Relaxed surfaces of TiSc2N3 (C2/m)

Miller indices refer to the conventional cell with roughly a = 5.4 Å, b = 9.3 Å, c = 5.4 Å, beta = 109.5°. A slab's termination, or an adsorbate's site, needn't be the most stable one. Unless it was free, the lattice is the bulk crystal's, which may come from another functional.

A (10-1) slab with O added as an adsorbate (24 N, 1 O, 16 Sc and 8 Ti atoms), relaxed in RPBE with the first 24 atoms held:
49
Lattice="6.2867 0 0 0 9.4105 0 0 0 21.6564" pbc="T T F"
N 1.47 0 6.241
N 4.76 3.073 6.222
N 4.76 6.338 6.222
N 4.817 0 6.262
Sc 3.142 1.572 6.294
N 1.541 3.087 6.285
Sc 0.008 4.705 6.272
Sc 3.136 4.705 6.276
N 1.541 6.323 6.285
Sc 3.142 7.839 6.294
Ti 0.002 1.545 6.443
Ti 0.002 7.866 6.443
N 0.016 1.594 8.412
N 0.065 4.705 8.427
N 3.083 4.705 8.422
N 0.016 7.816 8.412
Sc 1.592 0 8.502
Sc 4.673 0 8.505
N 3.112 1.597 8.483
Sc 4.7 3.148 8.475
Ti 1.586 3.155 8.47
Ti 1.586 6.256 8.47
Sc 4.7 6.263 8.475
N 3.112 7.813 8.483
N 4.662 3.072 10.631
N 4.642 0.009 10.743
Sc 6.267 1.584 10.735
N 1.599 3.107 10.707
Sc 3.137 4.676 10.7
Sc 6.28 4.667 10.695
N 1.596 6.304 10.667
Sc 6.286 7.845 10.69
Ti 3.117 7.851 10.707
N 1.628 9.396 10.729
Ti 3.187 1.619 10.77
N 4.686 6.293 10.752
Ti 4.697 6.249 12.733
N 3.131 1.582 12.798
N 3.172 7.798 12.839
Sc 1.559 0.004 12.89
N 0.024 1.574 12.93
Sc 1.567 3.131 12.931
N 3.215 4.779 12.919
N 6.209 4.754 12.909
Sc 1.56 6.27 12.89
N 6.228 7.786 12.92
Sc 4.715 9.409 12.92
Ti 4.722 3.193 13.32
O 4.64 3.07 14.971

A (10-1) slab with O added as an adsorbate (24 N, 1 O, 16 Sc and 8 Ti atoms), relaxed in RPBE with the first 24 atoms held:
49
Lattice="6.2867 0 0 0 9.4105 0 0 0 21.6564" pbc="T T F"
N 1.47 0 6.241
N 4.76 3.073 6.222
N 4.76 6.338 6.222
N 4.817 0 6.262
Sc 3.142 1.572 6.294
N 1.541 3.087 6.285
Sc 0.008 4.705 6.272
Sc 3.136 4.705 6.276
N 1.541 6.323 6.285
Sc 3.142 7.839 6.294
Ti 0.002 1.545 6.443
Ti 0.002 7.866 6.443
N 0.016 1.594 8.412
N 0.065 4.705 8.427
N 3.083 4.705 8.422
N 0.016 7.816 8.412
Sc 1.592 0 8.502
Sc 4.673 0 8.505
N 3.112 1.597 8.483
Sc 4.7 3.148 8.475
Ti 1.586 3.155 8.47
Ti 1.586 6.256 8.47
Sc 4.7 6.263 8.475
N 3.112 7.813 8.483
Sc 0.032 4.705 10.639
Sc 3.106 4.705 10.639
N 4.617 0 10.729
N 1.58 3.105 10.669
N 4.703 3.11 10.736
N 1.58 6.305 10.669
N 4.703 6.3 10.736
N 1.638 0 10.758
Sc 0.003 1.528 10.758
Ti 3.128 1.51 10.775
Sc 0.003 7.883 10.758
Ti 3.128 7.9 10.775
N 3.19 1.76 12.704
Ti 4.711 3.168 12.705
Ti 4.711 6.243 12.705
N 3.19 7.65 12.704
Sc 1.548 3.158 12.874
N 3.235 4.705 12.908
N 6.187 4.705 12.87
Sc 1.548 6.253 12.875
N 6.201 1.673 12.996
N 6.201 7.738 12.996
Sc 1.636 0 13.247
Sc 4.555 0 13.27
O 3.035 0 14.582

A (10-1) slab (24 N, 16 Sc and 8 Ti atoms), relaxed in RPBE with the first 24 atoms held:
48
Lattice="6.2867 0 0 0 9.4105 0 0 0 21.6564" pbc="T T F"
N 1.47 0 6.241
N 4.76 3.073 6.222
N 4.76 6.338 6.222
N 4.817 0 6.262
Sc 3.142 1.572 6.294
N 1.541 3.087 6.285
Sc 0.008 4.705 6.272
Sc 3.136 4.705 6.276
N 1.541 6.323 6.285
Sc 3.142 7.839 6.294
Ti 0.002 1.545 6.443
Ti 0.002 7.866 6.443
N 0.016 1.594 8.412
N 0.065 4.705 8.427
N 3.083 4.705 8.422
N 0.016 7.816 8.412
Sc 1.592 0 8.502
Sc 4.673 0 8.505
N 3.112 1.597 8.483
Sc 4.7 3.148 8.475
Ti 1.586 3.155 8.47
Ti 1.586 6.256 8.47
Sc 4.7 6.263 8.475
N 3.112 7.813 8.483
N 1.619 0 10.736
N 4.635 0 10.729
Sc 0 1.558 10.682
Ti 3.116 1.554 10.688
N 1.59 3.107 10.674
N 4.683 3.11 10.745
Sc 0.028 4.706 10.652
Sc 3.109 4.706 10.655
N 1.59 6.303 10.674
N 4.683 6.3 10.744
Sc 0 7.852 10.681
Ti 3.116 7.856 10.687
Ti 4.7 3.161 12.714
Ti 4.699 6.249 12.714
Sc 1.565 0 12.882
Sc 4.693 -0.001 12.884
N 3.16 1.619 12.87
N 6.228 1.632 12.936
Sc 1.559 3.135 12.865
N 3.231 4.705 12.918
N 6.172 4.706 12.897
Sc 1.559 6.276 12.865
N 3.16 7.792 12.872
N 6.228 7.779 12.936

A (131) slab with O added as an adsorbate (24 N, 1 O, 16 Sc and 8 Ti atoms), relaxed in RPBE with the first 24 atoms held:
49
Lattice="7.0246 0 0 2.8201 8.4223 0 0 0 21.6597" pbc="T T F"
N 3.771 1.09 6.226
N 6.753 2.497 6.243
N 8.066 6.585 6.223
Sc 6.001 0.361 6.29
Sc 4.558 3.16 6.295
N 2.377 3.815 6.259
N 5.325 5.231 6.289
Sc 3.143 5.952 6.283
Sc 5.966 7.363 6.273
N 3.874 8.129 6.279
Ti 1.759 1.761 6.446
Ti 7.373 4.539 6.444
N 1.753 1.718 8.417
N 7.341 4.574 8.408
N 3.219 5.99 8.433
N 5.921 7.337 8.437
N 6.01 0.336 8.47
Sc 3.882 1.041 8.487
Sc 6.649 2.44 8.502
N 4.579 3.198 8.487
Sc 2.49 3.87 8.498
Ti 5.256 5.278 8.472
Sc 8.086 6.687 8.478
Ti 3.863 8.05 8.476
N 8.099 6.743 10.64
N 3.926 1.068 10.737
Sc 1.747 1.729 10.687
N 6.616 2.446 10.731
Ti 4.604 3.156 10.711
Sc 7.38 4.607 10.706
N 5.268 5.215 10.683
Sc 3.153 5.994 10.692
Sc 5.999 7.36 10.732
N 3.817 8.081 10.699
Ti 5.941 0.29 10.785
N 2.504 3.848 10.76
Ti 2.478 3.873 12.73
N 5.982 0.343 12.795
N 4.514 3.179 12.843
Sc 3.856 1.043 12.928
N 1.782 1.827 12.926
Sc 6.714 2.482 12.893
N 7.469 4.547 12.915
Sc 5.253 5.264 12.915
N 3.133 5.865 12.922
N 5.947 7.354 12.926
Sc 3.865 8.049 12.916
Ti 8.098 6.601 13.319
O 8.111 6.758 14.97

A (131) slab with O added as an adsorbate (24 N, 1 O, 16 Sc and 8 Ti atoms), relaxed in RPBE with the first 24 atoms held:
49
Lattice="7.0246 0 0 2.8201 8.4223 0 0 0 21.6597" pbc="T T F"
N 3.771 1.09 6.226
N 6.753 2.497 6.243
N 8.066 6.585 6.223
Sc 6.001 0.361 6.29
Sc 4.558 3.16 6.295
N 2.377 3.815 6.259
N 5.325 5.231 6.289
Sc 3.143 5.952 6.283
Sc 5.966 7.363 6.273
N 3.874 8.129 6.279
Ti 1.759 1.761 6.446
Ti 7.373 4.539 6.444
N 1.753 1.718 8.417
N 7.341 4.574 8.408
N 3.219 5.99 8.433
N 5.921 7.337 8.437
N 6.01 0.336 8.47
Sc 3.882 1.041 8.487
Sc 6.649 2.44 8.502
N 4.579 3.198 8.487
Sc 2.49 3.87 8.498
Ti 5.256 5.278 8.472
Sc 8.086 6.687 8.478
Ti 3.863 8.05 8.476
Sc 3.199 5.984 10.65
N 3.947 1.103 10.702
Sc 1.753 1.738 10.75
N 6.591 2.408 10.735
Sc 7.324 4.52 10.686
N 5.269 5.245 10.665
N 8.083 6.683 10.738
Sc 5.985 7.412 10.711
N 3.86 8.091 10.703
Ti 5.96 0.411 10.777
Ti 4.585 3.088 10.779
N 2.469 3.841 10.755
N 6.011 0.15 12.706
N 4.428 3.304 12.701
Ti 2.434 3.88 12.718
Ti 8.101 6.633 12.705
N 7.455 4.616 12.911
Sc 5.276 5.292 12.876
N 3.086 5.931 12.905
Sc 3.892 8.059 12.893
N 1.789 1.852 12.993
N 6.078 7.337 12.952
Sc 6.629 2.427 13.234
Sc 4.004 1.13 13.288
O 5.362 1.798 14.586

A (131) slab (24 N, 16 Sc and 8 Ti atoms), relaxed in RPBE with the first 24 atoms held:
48
Lattice="7.0246 0 0 2.8201 8.4223 0 0 0 21.6597" pbc="T T F"
N 3.771 1.09 6.226
N 6.753 2.497 6.243
N 8.066 6.585 6.223
Sc 6.001 0.361 6.29
Sc 4.558 3.16 6.295
N 2.377 3.815 6.259
N 5.325 5.231 6.289
Sc 3.143 5.952 6.283
Sc 5.966 7.363 6.273
N 3.874 8.129 6.279
Ti 1.759 1.761 6.446
Ti 7.373 4.539 6.444
N 1.753 1.718 8.417
N 7.341 4.574 8.408
N 3.219 5.99 8.433
N 5.921 7.337 8.437
N 6.01 0.336 8.47
Sc 3.882 1.041 8.487
Sc 6.649 2.44 8.502
N 4.579 3.198 8.487
Sc 2.49 3.87 8.498
Ti 5.256 5.278 8.472
Sc 8.086 6.687 8.478
Ti 3.863 8.05 8.476
Ti 5.98 0.372 10.693
N 3.924 1.084 10.725
Sc 1.759 1.736 10.685
N 6.624 2.432 10.729
Ti 4.59 3.144 10.696
Sc 7.355 4.552 10.665
N 5.266 5.225 10.673
Sc 3.195 5.982 10.661
N 8.093 6.704 10.744
Sc 5.963 7.381 10.676
N 3.835 8.086 10.691
N 2.505 3.849 10.752
Ti 2.471 3.884 12.717
Ti 8.087 6.658 12.715
N 5.97 0.293 12.877
Sc 3.877 1.058 12.89
N 1.778 1.835 12.938
Sc 6.704 2.47 12.88
N 4.518 3.192 12.866
N 7.468 4.607 12.902
Sc 5.286 5.263 12.866
N 3.092 5.926 12.918
N 6.07 7.333 12.935
Sc 3.846 8.061 12.872
